Relaxed structures from a DFT study of a free-standing 3.01 nm thick (111) film of RhAl (Pm-3m); 35 atomic layers, both faces Al-terminated

They can include metastable forms, forms that only their symmetry keeps from distorting, and reference structures, such as a clean host or a free molecule. Many lattices were held, and may come from another functional.

A film (18 Al and 17 Rh atoms), relaxed in PBEsol:
35
Lattice="4.2107 0 0 2.1054 3.6466 0 0 0 44.2" pbc="T T F"
Al 4.211 2.431 7.59
Rh 0 0 8.465
Al 2.105 1.216 9.099
Rh 4.211 2.431 10.162
Al 0 0 10.937
Rh 2.105 1.216 11.827
Al 4.211 2.431 12.664
Rh 0 0 13.534
Al 2.105 1.216 14.364
Rh 4.211 2.431 15.243
Al 0 0 16.087
Rh 2.105 1.216 16.955
Al 4.211 2.431 17.806
Rh 0 0 18.668
Al 2.105 1.216 19.523
Rh 4.211 2.431 20.382
Al 0 0 21.241
Rh 2.105 1.216 22.1
Al 4.211 2.431 22.959
Rh 0 0 23.818
Al 2.105 1.216 24.677
Rh 4.211 2.431 25.532
Al 0 0 26.394
Rh 2.105 1.216 27.245
Al 4.211 2.431 28.113
Rh 0 0 28.957
Al 2.105 1.216 29.836
Rh 4.211 2.431 30.666
Al 0 0 31.536
Rh 2.105 1.216 32.373
Al 4.211 2.431 33.263
Rh 0 0 34.038
Al 2.105 1.216 35.101
Rh 4.211 2.431 35.735
Al 0 0 36.61

A film (18 Al and 17 Rh atoms), relaxed in r2SCAN:
35
Lattice="4.2107 0 0 2.1054 3.6466 0 0 0 44.2" pbc="T T F"
Al 4.211 2.431 7.574
Rh 0 0 8.438
Al 2.105 1.216 9.067
Rh 4.211 2.431 10.144
Al 0 0 10.916
Rh 2.105 1.216 11.814
Al 4.211 2.431 12.652
Rh 0 0 13.525
Al 2.105 1.216 14.358
Rh 4.211 2.431 15.239
Al 0 0 16.083
Rh 2.105 1.216 16.953
Al 4.211 2.431 17.805
Rh 0 0 18.666
Al 2.105 1.216 19.524
Rh 4.211 2.431 20.381
Al 0 0 21.242
Rh 2.105 1.216 22.1
Al 4.211 2.431 22.958
Rh 0 0 23.819
Al 2.105 1.216 24.676
Rh 4.211 2.431 25.534
Al 0 0 26.395
Rh 2.105 1.216 27.247
Al 4.211 2.431 28.117
Rh 0 0 28.961
Al 2.105 1.216 29.842
Rh 4.211 2.431 30.675
Al 0 0 31.548
Rh 2.105 1.216 32.386
Al 4.211 2.431 33.284
Rh 0 0 34.056
Al 2.105 1.216 35.133
Rh 4.211 2.431 35.762
Al 0 0 36.626
